Relaxed structures from a DFT study of N on O's site in amorphous In-Zn oxide (In:Zn = 1:3)

They can include metastable forms and reference structures, such as a clean host or a free molecule. Learned potentials proposed many of the starting structures, and made any amorphous part.

A periodic cell (In18NO80Zn54, charge +1), relaxed in r2SCAN:
153
Lattice="12.3602 0 0 0 12.3602 0 0 0 12.3602" pbc="T T T"
O 11.103 9.943 0.12
Zn 11.976 0.962 0.249
O 1.401 0.312 0.254
O 5.015 6.957 0.382
O 1.049 7.974 0.439
Zn 3.694 1.446 0.486
Zn 0.695 9.956 0.53
O 2.892 4.991 0.736
In 1.146 3.845 0.778
O 11.607 2.975 0.918
O 6.759 4.303 0.878
O 6.551 0.904 1.013
Zn 8.732 3.967 1.045
Zn 11.562 7.049 0.986
O 4.009 11.88 0.998
O 10.463 0.096 1.261
Zn 4.11 8.57 1.334
Zn 8.449 0.34 1.377
Zn 2.075 6.618 1.366
O 8.836 8.524 1.44
O 9.747 5.526 1.499
Zn 6.236 2.651 1.824
Zn 5.951 5.881 1.768
O 0.298 5.556 1.88
Zn 10.391 9.774 1.896
Zn 2.327 11.825 1.924
O 4.296 2.308 1.964
O 8.808 2.292 2.035
Zn 10.657 1.795 2.304
Zn 3.638 4.021 2.362
O 1.111 10.448 2.412
In 5.561 11.964 2.39
Zn 11.063 4.515 2.455
In 7.177 9.182 2.475
O 5.157 9.739 2.549
O 7.607 11.301 2.535
Zn 8.962 6.825 2.599
O 11.485 8.154 2.589
O 2.899 7.729 2.706
O 1.783 3.563 2.817
O 7.011 7.065 2.896
Zn 1.067 8.57 2.959
O 4.782 5.183 3.314
O 2.389 0.278 3.681
O 11.915 1.651 3.715
O 10.174 10.505 3.714
Zn 1.476 1.943 3.764
O 6.506 2.337 3.817
Zn 1.218 5.222 3.75
O 10.113 3.876 4.036
In 8.494 2.65 4.141
Zn 3.933 6.703 4.205
Zn 11.092 12.226 4.166
Zn 1.483 10.891 4.41
Zn 8.36 11.229 4.42
O 9.35 0.742 4.541
O 9.434 7.049 4.524
O 5.229 12.059 4.493
Zn 5.587 3.945 4.634
In 10.825 8.662 4.576
O 7.252 9.367 4.607
O 0.509 8.983 4.861
In 5.133 9.853 4.89
Zn 3.628 0.858 5.03
O 12.17 4.925 5.034
O 7.115 5.059 5.136
O 2.222 6.212 5.08
In 7.226 7.226 5.104
Zn 11.717 3.013 5.189
Zn 10.299 5.461 5.188
O 3.006 9.852 5.185
O 5.12 7.688 5.421
O 0.129 11.858 5.488
Zn 2.046 8.09 5.615
O 1.6 2.604 5.723
O 4.564 2.56 5.675
In 6.332 1.113 5.761
O 7.629 11.755 6.223
O 7.944 2.475 6.363
Zn 9.457 1.097 6.506
O 10.201 9.239 6.517
Zn 0.661 5.687 6.555
O 2.891 0.162 6.724
Zn 11.644 10.567 6.711
In 0.878 0.969 6.814
O 11.289 2.167 6.918
In 3.116 3.581 6.927
In 7.913 4.76 6.987
O 9.959 5.039 7.082
O 5.052 9.979 7.089
O 7.953 7.016 7.178
O 12.066 7.172 7.241
Zn 8.899 10.5 7.237
In 2.972 10.429 7.268
O 4.231 5.33 7.375
Zn 10.123 7.344 7.364
Zn 4.826 7.973 7.381
O 10.278 11.907 7.377
O 2.726 8.099 7.549
O 0.881 10.335 7.757
Zn 6.364 11.195 7.826
O 5.878 0.764 7.876
O 1.562 4.767 7.969
Zn 10.592 3.543 8.176
Zn 0.761 8.387 8.176
Zn 3.962 0.607 8.371
Zn 2.846 6.285 8.386
Zn 7.234 2.137 8.519
O 3.338 2.45 8.698
O 7.006 4.168 8.705
O 7.712 10.04 8.691
Zn 5.448 5.385 8.823
O 0.658 0.825 8.941
O 9.239 1.993 8.874
In 10.861 0.582 9.055
O 5.551 7.39 9.146
In 7.667 7.881 9.138
O 9.833 7.821 9.246
O 3.112 11.323 9.217
O 11.255 4.574 9.766
Zn 0.92 4.844 9.813
In 0.963 11.14 9.751
O 11.118 11.01 10.004
Zn 1.913 1.945 10.068
O 0.743 8.918 10.058
Zn 4.669 2.71 10.155
Zn 10.025 5.988 10.233
O 2.4 6.246 10.32
O 6.62 2.206 10.491
O 5.051 4.57 10.593
In 11.063 8.913 10.59
Zn 7.462 10.61 10.595
O 5.696 11.413 10.648
O 8.094 6.182 10.692
Zn 8.821 1.674 10.85
O 3.574 1.309 11.017
O 10.925 1.332 11.018
In 7.148 4.319 11.009
O 1.024 3.351 11.098
Zn 2.103 8.019 11.126
Zn 5.411 8.122 11.132
O 7.281 8.752 11.154
Zn 11.068 3.315 11.279
In 3.745 11.174 11.28
O 8.427 12.157 11.426
Zn 6.35 0.587 11.511
O 9.051 3.475 11.534
Zn 3.889 5.693 11.601
O 10.579 7.193 11.719
O 3.74 9.052 11.71
N 1.584 11.373 11.822
Zn 10.266 11.566 11.778
Zn 8.599 7.577 12.098

A periodic cell (In18NO80Zn54, charge +1), relaxed in HSE06:
153
Lattice="12.3602 0 0 0 12.3602 0 0 0 12.3602" pbc="T T T"
O 11.089 9.95 0.113
O 1.396 0.29 0.223
Zn 11.98 0.978 0.233
O 5.015 6.954 0.378
O 1.046 7.977 0.432
Zn 3.736 1.424 0.494
Zn 0.685 9.961 0.524
O 2.873 4.995 0.728
In 1.133 3.863 0.781
O 11.613 2.975 0.915
O 6.763 4.302 0.872
O 6.542 0.888 1.026
Zn 8.727 3.965 1.042
Zn 11.567 7.059 0.983
O 4.007 11.866 1.013
O 10.464 0.112 1.242
Zn 4.112 8.564 1.332
Zn 8.446 0.337 1.383
Zn 2.063 6.622 1.365
O 8.814 8.521 1.447
O 9.738 5.525 1.512
Zn 6.25 2.644 1.835
Zn 5.954 5.879 1.774
O 0.294 5.56 1.881
Zn 10.377 9.761 1.891
Zn 2.313 11.839 1.918
O 4.314 2.331 1.952
O 8.8 2.291 2.045
Zn 10.654 1.798 2.29
Zn 3.63 4.026 2.344
O 1.109 10.456 2.406
In 5.566 11.936 2.387
Zn 11.056 4.529 2.464
In 7.177 9.171 2.499
O 7.604 11.286 2.536
Zn 8.965 6.831 2.614
O 11.476 8.159 2.59
O 5.169 9.729 2.551
O 2.89 7.729 2.699
O 1.776 3.563 2.804
O 7.014 7.063 2.912
Zn 1.061 8.585 2.957
O 4.775 5.176 3.314
O 2.386 0.295 3.674
O 11.904 1.658 3.712
O 10.174 10.506 3.715
Zn 1.463 1.956 3.778
O 6.523 2.351 3.835
Zn 1.215 5.205 3.764
O 10.095 3.876 4.038
In 8.505 2.628 4.147
Zn 3.929 6.697 4.204
Zn 11.096 12.23 4.18
Zn 1.487 10.903 4.406
Zn 8.361 11.233 4.415
O 9.447 7.061 4.538
O 5.239 12.056 4.484
O 9.358 0.743 4.553
Zn 5.594 3.95 4.641
In 10.826 8.675 4.57
O 7.234 9.361 4.616
O 0.501 8.992 4.855
In 5.122 9.85 4.888
Zn 3.629 0.846 5.032
O 12.161 4.906 5.034
O 2.209 6.229 5.071
In 7.221 7.233 5.114
Zn 11.687 3.002 5.191
O 7.095 5.088 5.173
Zn 10.291 5.456 5.195
O 3.004 9.86 5.191
O 5.118 7.694 5.418
O 0.14 11.871 5.496
Zn 2.035 8.101 5.617
O 1.622 2.594 5.737
O 4.568 2.552 5.681
In 6.329 1.122 5.757
O 7.638 11.765 6.216
O 7.935 2.471 6.362
Zn 9.445 1.09 6.525
O 10.213 9.252 6.504
Zn 0.655 5.68 6.551
O 2.885 0.154 6.727
Zn 11.658 10.577 6.713
In 0.885 0.975 6.819
O 11.303 2.159 6.925
In 3.126 3.56 6.943
In 7.914 4.779 6.995
O 9.947 5.024 7.081
O 5.036 9.988 7.075
O 7.962 7.028 7.183
O 12.07 7.172 7.238
Zn 8.912 10.504 7.249
In 2.967 10.435 7.269
O 4.228 5.299 7.389
Zn 10.13 7.381 7.37
Zn 4.818 7.99 7.38
O 10.288 11.906 7.389
O 2.726 8.094 7.549
O 0.889 10.33 7.764
Zn 6.373 11.19 7.781
O 5.878 0.758 7.862
O 1.562 4.758 7.963
Zn 10.585 3.538 8.177
Zn 0.77 8.384 8.179
Zn 3.963 0.598 8.37
Zn 2.845 6.269 8.378
Zn 7.235 2.143 8.502
O 3.341 2.439 8.705
O 7.015 4.172 8.698
O 7.702 10.037 8.68
Zn 5.459 5.39 8.824
O 0.667 0.812 8.937
O 9.252 1.972 8.856
In 10.88 0.576 9.052
O 5.563 7.392 9.133
In 7.671 7.883 9.138
O 3.112 11.311 9.221
O 9.833 7.842 9.256
O 11.253 4.574 9.771
Zn 0.923 4.831 9.809
In 0.97 11.133 9.751
O 11.132 11.013 10.004
Zn 1.925 1.935 10.086
O 0.732 8.918 10.059
Zn 4.68 2.71 10.156
Zn 10.029 6.001 10.234
O 2.406 6.245 10.316
O 6.635 2.204 10.481
O 5.069 4.568 10.593
In 11.067 8.922 10.596
Zn 7.439 10.608 10.58
O 8.094 6.174 10.681
O 5.68 11.405 10.692
Zn 8.821 1.674 10.824
O 3.594 1.315 11.025
O 10.927 1.33 11.001
In 7.155 4.317 11.006
O 1.032 3.35 11.111
Zn 2.1 8.017 11.118
Zn 5.414 8.121 11.13
O 7.286 8.746 11.137
Zn 11.058 3.312 11.276
In 3.735 11.166 11.287
O 8.419 12.156 11.414
Zn 6.365 0.588 11.513
O 9.045 3.469 11.532
Zn 3.891 5.677 11.6
O 10.575 7.209 11.718
O 3.74 9.05 11.706
N 1.586 11.379 11.814
Zn 10.259 11.578 11.768
Zn 8.601 7.582 12.09

A periodic cell (In18NO80Zn54, net moment 1 μB), relaxed in r2SCAN:
153
Lattice="12.3602 0 0 0 12.3602 0 0 0 12.3602" pbc="T T T"
O 11.14 9.951 0.096
O 4.972 6.929 0.37
O 1.079 7.981 0.439
Zn 3.53 1.521 0.516
Zn 0.696 9.944 0.556
O 2.83 4.885 0.728
O 11.452 3.265 0.935
In 1.152 3.596 0.879
O 6.794 4.292 0.869
O 6.548 0.839 1.015
O 1.533 1.452 1.02
Zn 8.787 3.958 1.03
Zn 11.557 7.067 1.019
O 3.852 11.893 0.953
Zn 4.05 8.543 1.33
Zn 2.017 6.522 1.355
O 8.823 8.607 1.448
O 10.319 12.202 1.443
Zn 8.405 0.281 1.5
O 9.67 5.605 1.475
Zn 6.286 2.626 1.792
Zn 5.958 5.868 1.752
Zn 10.861 1.659 1.861
O 8.898 2.236 1.945
Zn 10.36 9.929 1.893
Zn 2.149 12.045 1.913
O 4.384 2.3 1.96
O 0.29 5.609 1.955
Zn 3.639 3.982 2.385
Zn 11.017 4.566 2.413
O 1.118 10.506 2.394
In 5.428 11.974 2.373
In 7.127 9.199 2.466
O 5.097 9.744 2.521
Zn 8.95 6.894 2.613
O 11.469 8.255 2.56
O 7.484 11.306 2.633
O 2.86 7.676 2.687
O 6.988 7.083 2.879
Zn 1.069 8.594 2.928
O 1.816 3.636 2.952
O 4.802 5.171 3.296
O 11.84 1.684 3.585
O 2.379 0.288 3.748
Zn 1.42 1.94 3.707
O 6.59 2.335 3.819
Zn 1.175 5.282 3.774
O 10.126 10.509 3.783
In 8.603 2.558 4.014
O 10.058 3.956 4.015
Zn 11.042 12.272 4.066
Zn 3.919 6.67 4.191
Zn 1.48 10.909 4.406
O 9.428 7.076 4.535
Zn 8.328 11.183 4.468
O 5.195 12.074 4.498
O 9.318 0.711 4.626
Zn 5.634 3.93 4.601
In 10.831 8.678 4.572
O 7.215 9.339 4.609
O 0.521 8.994 4.832
In 5.124 9.855 4.884
Zn 3.611 0.915 5.066
Zn 11.648 3.012 5.071
O 12.144 4.908 5.065
O 2.225 6.205 5.123
In 7.205 7.226 5.11
O 7.081 5.091 5.174
Zn 10.287 5.485 5.214
O 3.004 9.841 5.162
O 5.093 7.676 5.41
O 0.081 11.896 5.436
Zn 2.044 8.081 5.594
In 6.371 1.099 5.746
O 1.661 2.586 5.721
O 4.612 2.57 5.679
O 7.583 11.696 6.243
Zn 9.506 1.154 6.548
O 7.929 2.452 6.472
O 10.204 9.257 6.528
Zn 0.647 5.629 6.586
O 2.868 0.141 6.739
Zn 11.612 10.623 6.667
In 0.846 0.991 6.769
O 11.293 2.217 6.85
In 3.137 3.598 6.906
In 7.906 4.742 6.995
O 9.944 5.038 7.105
O 5.051 9.942 7.09
O 7.95 7.02 7.191
O 12.028 7.149 7.168
In 2.987 10.405 7.234
Zn 8.904 10.517 7.26
O 4.231 5.344 7.401
Zn 10.091 7.357 7.361
Zn 4.818 7.925 7.374
O 10.273 11.939 7.425
O 2.719 8.087 7.548
O 0.883 10.286 7.656
Zn 6.354 11.165 7.836
O 5.877 0.736 7.878
O 1.564 4.746 8.003
Zn 0.731 8.343 8.107
Zn 10.635 3.556 8.177
Zn 3.969 0.594 8.337
Zn 2.828 6.282 8.405
Zn 7.253 2.134 8.491
O 3.385 2.453 8.679
O 7.01 4.171 8.734
O 7.714 10.016 8.702
O 0.661 0.798 8.9
O 9.328 1.998 8.945
Zn 5.434 5.364 8.861
In 10.873 0.557 9.145
O 5.545 7.372 9.162
In 7.667 7.86 9.162
O 3.122 11.288 9.211
O 9.84 7.81 9.257
In 0.991 11.049 9.617
O 11.26 4.554 9.793
Zn 0.924 4.823 9.867
Zn 1.937 1.989 9.96
O 0.735 8.858 9.991
O 11.194 10.991 9.99
Zn 4.684 2.645 10.182
Zn 10.042 5.977 10.26
O 2.396 6.229 10.337
O 6.633 2.164 10.478
O 5.041 4.517 10.62
In 11.065 8.917 10.595
Zn 7.504 10.595 10.601
O 8.108 6.173 10.716
O 5.711 11.369 10.673
Zn 8.76 1.663 10.864
O 3.531 1.24 11.005
In 7.156 4.311 11.015
O 1.012 3.283 11.08
Zn 2.099 8.018 11.117
Zn 5.401 8.117 11.147
O 11.149 1.222 11.185
O 7.281 8.737 11.173
Zn 11.101 3.263 11.319
In 3.735 11.191 11.265
O 8.506 12.148 11.334
Zn 6.36 0.548 11.518
O 9.058 3.435 11.511
Zn 3.852 5.623 11.632
O 10.593 7.202 11.732
O 3.727 9.075 11.704
N 1.392 11.368 11.725
Zn 10.381 11.69 11.879
Zn 0.447 0.696 12.008
Zn 8.62 7.573 12.136

A periodic cell (In18NO80Zn54, net moment 1 μB), relaxed in HSE06:
153
Lattice="12.3602 0 0 0 12.3602 0 0 0 12.3602" pbc="T T T"
O 11.111 9.96 0.087
O 4.966 6.929 0.365
O 1.074 7.987 0.434
Zn 3.524 1.499 0.515
Zn 0.667 9.945 0.57
O 2.808 4.884 0.719
O 11.462 3.267 0.933
In 1.153 3.587 0.883
O 6.795 4.293 0.859
O 3.846 11.87 0.95
O 6.544 0.82 1.031
O 1.533 1.454 1.018
Zn 8.779 3.968 1.021
Zn 11.554 7.073 1.022
Zn 4.043 8.54 1.326
Zn 1.997 6.52 1.355
O 10.31 12.221 1.435
Zn 8.401 0.285 1.532
O 9.668 5.607 1.488
O 8.795 8.6 1.456
Zn 6.289 2.618 1.793
Zn 5.955 5.866 1.756
Zn 10.846 1.674 1.874
O 4.39 2.322 1.925
Zn 10.336 9.919 1.888
Zn 2.147 12.054 1.922
O 8.887 2.249 1.955
O 0.284 5.618 1.967
Zn 3.632 3.984 2.37
Zn 11.017 4.569 2.412
O 1.122 10.511 2.394
In 5.43 11.944 2.363
In 7.122 9.184 2.491
O 5.105 9.735 2.52
Zn 8.947 6.896 2.628
O 11.458 8.268 2.558
O 7.478 11.286 2.634
O 2.852 7.673 2.678
O 1.812 3.638 2.945
O 6.986 7.077 2.896
Zn 1.065 8.602 2.928
O 4.796 5.163 3.298
O 11.838 1.691 3.589
Zn 1.416 1.95 3.722
O 2.38 0.3 3.75
O 6.602 2.346 3.831
Zn 1.168 5.271 3.787
O 10.123 10.515 3.783
In 8.605 2.557 4.016
O 10.044 3.957 4.018
Zn 11.042 12.278 4.082
Zn 3.914 6.663 4.191
Zn 1.484 10.916 4.405
O 9.439 7.087 4.547
Zn 8.326 11.186 4.46
O 5.204 12.068 4.483
O 9.322 0.726 4.631
Zn 5.64 3.934 4.61
In 10.828 8.691 4.561
O 7.195 9.331 4.618
O 0.51 8.998 4.827
In 5.113 9.851 4.883
Zn 3.616 0.902 5.076
Zn 11.617 3.008 5.076
O 12.138 4.893 5.071
O 2.215 6.221 5.117
In 7.2 7.228 5.12
O 7.07 5.108 5.205
Zn 10.284 5.482 5.22
O 3.004 9.844 5.168
O 5.092 7.679 5.409
O 0.09 11.905 5.444
Zn 2.032 8.09 5.599
In 6.372 1.104 5.741
O 1.692 2.571 5.738
O 4.622 2.559 5.686
O 7.594 11.705 6.231
O 7.919 2.448 6.475
O 10.215 9.266 6.513
Zn 9.504 1.153 6.56
Zn 0.646 5.626 6.585
O 2.864 0.129 6.746
Zn 11.626 10.627 6.67
In 0.851 0.995 6.769
O 11.306 2.209 6.852
In 3.15 3.578 6.922
In 7.91 4.752 7.003
O 9.934 5.024 7.104
O 5.035 9.951 7.078
O 7.957 7.025 7.195
O 12.034 7.146 7.18
In 2.984 10.406 7.234
Zn 8.917 10.52 7.264
O 4.228 5.316 7.413
Zn 10.102 7.391 7.368
Zn 4.811 7.939 7.373
O 10.283 11.937 7.433
O 2.72 8.081 7.551
O 0.895 10.281 7.659
Zn 6.365 11.157 7.797
O 5.88 0.726 7.861
O 1.567 4.734 8
Zn 0.741 8.341 8.118
Zn 10.631 3.552 8.179
Zn 3.975 0.584 8.333
Zn 2.828 6.265 8.4
Zn 7.25 2.137 8.477
O 3.402 2.442 8.682
O 7.016 4.174 8.728
O 7.709 10.006 8.681
O 0.667 0.789 8.89
O 9.351 1.985 8.926
Zn 5.443 5.366 8.863
In 10.891 0.547 9.141
O 5.556 7.372 9.151
In 7.672 7.856 9.159
O 3.123 11.273 9.221
O 9.841 7.833 9.267
In 1.001 11.046 9.61
O 11.263 4.558 9.798
Zn 0.927 4.812 9.867
Zn 1.955 1.982 9.956
O 0.728 8.865 9.996
O 11.218 10.995 9.989
Zn 4.699 2.637 10.189
Zn 10.047 5.991 10.262
O 2.4 6.231 10.337
O 6.649 2.163 10.47
O 5.056 4.512 10.621
In 11.072 8.927 10.601
Zn 7.497 10.59 10.574
O 8.107 6.167 10.702
O 5.72 11.373 10.689
Zn 8.779 1.672 10.834
O 3.546 1.225 11
In 7.162 4.31 11.009
O 1.021 3.267 11.083
Zn 2.095 8.021 11.114
Zn 5.404 8.113 11.143
O 11.132 1.227 11.168
O 7.286 8.73 11.153
Zn 11.099 3.268 11.32
In 3.76 11.189 11.257
O 8.5 12.152 11.303
Zn 6.407 0.544 11.523
O 9.054 3.441 11.506
Zn 3.85 5.607 11.631
O 10.589 7.219 11.732
O 3.729 9.086 11.697
N 1.348 11.383 11.719
Zn 10.36 11.7 11.877
Zn 0.426 0.727 12.012
Zn 8.622 7.583 12.125

A periodic cell (In18NO80Zn54, charge -1), relaxed in r2SCAN:
153
Lattice="12.3602 0 0 0 12.3602 0 0 0 12.3602" pbc="T T T"
O 11.095 9.926 0.101
O 4.989 6.938 0.39
O 1.045 7.991 0.458
Zn 0.687 9.995 0.468
Zn 3.517 1.535 0.568
O 2.826 4.903 0.733
O 11.444 3.28 0.938
In 1.147 3.607 0.877
O 6.805 4.306 0.879
O 6.553 0.875 1.025
Zn 8.801 3.964 1.028
Zn 11.539 7.073 1.017
O 3.901 11.929 1.018
O 1.527 1.484 1.075
Zn 4.043 8.552 1.336
Zn 8.406 0.263 1.431
Zn 2.003 6.536 1.353
O 9.663 5.611 1.502
O 8.802 8.603 1.457
O 10.327 12.191 1.464
Zn 10.878 1.648 1.827
Zn 6.286 2.648 1.806
Zn 5.969 5.879 1.768
O 8.91 2.23 1.921
Zn 10.361 9.922 1.905
Zn 2.159 12 1.879
O 4.391 2.338 1.998
O 0.283 5.615 1.953
Zn 3.627 4.012 2.395
Zn 11.016 4.567 2.427
O 1.06 10.517 2.367
In 5.453 12.001 2.402
In 7.117 9.203 2.479
O 5.091 9.741 2.547
Zn 8.967 6.916 2.64
O 11.424 8.226 2.585
O 7.492 11.313 2.63
O 2.846 7.689 2.688
O 6.994 7.086 2.906
Zn 1.03 8.612 2.876
O 1.807 3.652 2.962
O 4.802 5.191 3.307
O 11.829 1.686 3.578
Zn 1.413 1.918 3.633
O 2.373 0.274 3.731
O 6.607 2.346 3.84
Zn 1.169 5.301 3.77
O 10.12 10.501 3.797
In 8.627 2.53 3.981
O 10.052 3.955 4.027
Zn 11.036 12.268 4.051
Zn 3.909 6.689 4.188
Zn 1.458 10.916 4.388
Zn 8.325 11.183 4.479
O 5.197 12.091 4.519
O 9.317 0.704 4.65
Zn 5.629 3.936 4.605
O 9.422 7.083 4.572
In 10.837 8.68 4.609
O 7.204 9.351 4.621
O 0.526 9.018 4.802
In 5.109 9.87 4.891
Zn 3.593 0.927 5.052
Zn 11.688 3.014 5.069
O 12.138 4.918 5.057
O 2.216 6.221 5.123
In 7.192 7.237 5.125
O 7.056 5.106 5.198
Zn 10.28 5.479 5.228
O 2.992 9.864 5.171
O 5.078 7.688 5.417
O 0.067 11.905 5.442
Zn 2.039 8.104 5.576
O 1.636 2.595 5.709
O 4.599 2.581 5.676
In 6.366 1.115 5.766
O 7.565 11.7 6.252
O 7.918 2.456 6.515
O 10.18 9.293 6.549
Zn 9.515 1.189 6.562
Zn 0.638 5.657 6.574
O 2.861 0.163 6.726
Zn 11.594 10.658 6.696
In 0.842 0.996 6.778
O 11.289 2.24 6.849
In 3.111 3.604 6.903
In 7.899 4.739 7.003
O 9.933 5.041 7.121
O 11.986 7.191 7.061
O 5.033 9.951 7.092
O 7.931 7.033 7.204
In 2.96 10.429 7.246
Zn 8.891 10.557 7.297
O 4.211 5.344 7.416
Zn 10.055 7.375 7.352
Zn 4.793 7.946 7.379
O 10.262 11.973 7.44
O 2.693 8.092 7.541
O 0.857 10.298 7.687
Zn 6.332 11.172 7.838
O 5.866 0.745 7.895
O 1.538 4.774 7.999
Zn 0.686 8.342 8.073
Zn 10.636 3.557 8.189
Zn 3.951 0.599 8.351
Zn 2.813 6.298 8.414
Zn 7.251 2.139 8.508
O 3.366 2.464 8.674
O 7 4.185 8.746
O 7.694 10.052 8.737
O 0.655 0.801 8.901
Zn 5.434 5.392 8.861
O 9.334 1.996 8.979
In 10.881 0.553 9.18
O 5.531 7.396 9.161
In 7.651 7.885 9.173
O 3.137 11.307 9.189
O 9.816 7.793 9.254
In 0.969 11.007 9.682
O 11.255 4.552 9.802
Zn 0.924 4.823 9.874
Zn 1.941 1.963 9.983
O 0.673 8.765 9.961
O 11.125 10.967 9.98
Zn 4.666 2.707 10.176
Zn 10.023 5.965 10.266
O 2.395 6.229 10.348
O 6.629 2.177 10.487
O 5.048 4.559 10.626
In 11.026 8.91 10.6
Zn 7.466 10.632 10.648
O 8.09 6.182 10.727
O 5.659 11.361 10.761
Zn 8.721 1.654 10.887
O 3.575 1.334 11.045
In 7.154 4.319 11.026
O 1.012 3.288 11.081
Zn 2.06 8.024 11.123
O 11.197 1.197 11.22
Zn 5.385 8.149 11.161
O 7.268 8.751 11.182
Zn 11.109 3.232 11.317
In 3.651 11.213 11.313
O 8.496 12.157 11.411
Zn 6.243 0.592 11.541
O 9.059 3.435 11.51
Zn 3.855 5.655 11.647
O 10.564 7.187 11.737
O 3.704 9.053 11.718
N 1.501 11.361 11.688
Zn 10.407 11.687 11.885
Zn 0.542 0.648 12.005
Zn 8.601 7.575 12.149

A periodic cell (In18NO80Zn54, charge -1), relaxed in HSE06:
153
Lattice="12.3602 0 0 0 12.3602 0 0 0 12.3602" pbc="T T T"
O 11.084 9.939 0.088
O 4.986 6.932 0.387
O 1.041 7.998 0.455
Zn 0.677 10.005 0.466
Zn 3.517 1.518 0.571
O 2.799 4.901 0.722
O 11.453 3.28 0.937
In 1.147 3.593 0.877
O 6.809 4.306 0.869
O 6.549 0.861 1.042
Zn 8.797 3.97 1.015
Zn 11.539 7.086 1.018
O 3.903 11.921 1.032
O 1.527 1.483 1.066
Zn 4.038 8.544 1.335
Zn 8.402 0.265 1.448
Zn 1.981 6.533 1.353
O 9.66 5.612 1.511
O 8.78 8.606 1.461
O 10.316 12.199 1.45
Zn 10.872 1.652 1.834
Zn 6.289 2.643 1.807
Zn 5.971 5.877 1.772
O 8.908 2.239 1.925
Zn 10.345 9.928 1.897
Zn 2.159 12.014 1.892
O 4.396 2.368 1.967
O 0.273 5.628 1.967
Zn 3.616 4.021 2.381
Zn 11.015 4.57 2.421
O 1.066 10.524 2.364
In 5.459 11.971 2.396
In 7.115 9.19 2.502
O 5.1 9.728 2.55
Zn 8.971 6.923 2.648
O 11.408 8.246 2.581
O 7.487 11.295 2.63
O 2.836 7.684 2.68
O 7 7.082 2.919
Zn 1.022 8.624 2.87
O 1.799 3.654 2.951
O 4.798 5.184 3.308
O 11.825 1.692 3.582
O 2.37 0.289 3.739
Zn 1.408 1.933 3.662
Zn 1.157 5.291 3.781
O 10.117 10.514 3.799
O 6.622 2.358 3.851
In 8.633 2.528 3.972
O 10.039 3.957 4.027
Zn 11.036 12.278 4.08
Zn 3.904 6.682 4.187
Zn 1.46 10.922 4.388
Zn 8.322 11.189 4.472
O 5.21 12.086 4.509
Zn 5.636 3.941 4.612
O 9.434 7.096 4.581
In 10.83 8.699 4.596
O 7.187 9.343 4.63
O 9.32 0.724 4.658
O 0.513 9.019 4.797
In 5.098 9.862 4.887
Zn 3.602 0.911 5.062
Zn 11.649 3.012 5.074
O 12.131 4.904 5.064
O 2.206 6.235 5.116
In 7.19 7.239 5.133
O 7.045 5.123 5.228
Zn 10.277 5.479 5.233
O 2.99 9.867 5.178
O 5.078 7.69 5.412
O 0.078 11.914 5.454
Zn 2.026 8.112 5.579
O 1.666 2.585 5.727
O 4.611 2.572 5.682
In 6.369 1.121 5.762
O 7.579 11.71 6.241
O 7.905 2.453 6.527
O 10.192 9.302 6.536
Zn 9.509 1.19 6.578
Zn 0.639 5.652 6.573
O 2.856 0.153 6.732
Zn 11.607 10.662 6.705
In 0.85 1.002 6.779
O 11.3 2.233 6.851
In 3.127 3.584 6.918
In 7.9 4.748 7.011
O 9.921 5.025 7.117
O 11.993 7.182 7.086
O 5.019 9.957 7.074
O 7.938 7.04 7.206
In 2.957 10.432 7.246
Zn 8.905 10.56 7.304
O 4.21 5.316 7.427
Zn 10.065 7.407 7.36
Zn 4.785 7.96 7.375
O 10.27 11.972 7.447
O 2.694 8.084 7.542
O 0.868 10.293 7.696
Zn 6.341 11.163 7.794
O 5.866 0.733 7.879
O 1.543 4.761 7.996
Zn 0.699 8.341 8.085
Zn 10.63 3.554 8.192
Zn 3.956 0.585 8.351
Zn 2.814 6.28 8.408
Zn 7.24 2.142 8.496
O 3.383 2.452 8.675
O 7.006 4.188 8.742
O 7.685 10.046 8.72
O 0.661 0.796 8.891
Zn 5.443 5.396 8.863
O 9.358 1.981 8.967
O 5.542 7.396 9.148
In 10.901 0.545 9.175
In 7.655 7.883 9.169
O 3.141 11.291 9.19
O 9.814 7.814 9.262
In 0.977 11.003 9.682
O 11.255 4.555 9.808
Zn 0.923 4.818 9.872
Zn 1.955 1.966 9.977
O 0.668 8.77 9.969
O 11.139 10.965 9.969
Zn 4.676 2.704 10.184
Zn 10.026 5.977 10.271
O 2.399 6.23 10.346
O 6.64 2.173 10.48
O 5.063 4.555 10.628
In 11.033 8.918 10.601
Zn 7.442 10.628 10.626
O 8.088 6.175 10.716
O 5.645 11.357 10.8
Zn 8.727 1.658 10.859
O 3.583 1.334 11.044
In 7.161 4.318 11.02
O 1.016 3.28 11.082
Zn 2.059 8.024 11.123
O 11.2 1.188 11.208
Zn 5.385 8.145 11.158
O 7.269 8.744 11.162
Zn 11.113 3.225 11.315
In 3.645 11.207 11.319
O 8.481 12.159 11.387
Zn 6.267 0.587 11.549
O 9.056 3.435 11.502
Zn 3.854 5.638 11.647
O 10.558 7.207 11.736
O 3.706 9.052 11.719
N 1.508 11.359 11.674
Zn 10.385 11.693 11.874
Zn 0.546 0.644 12
Zn 8.601 7.588 12.138
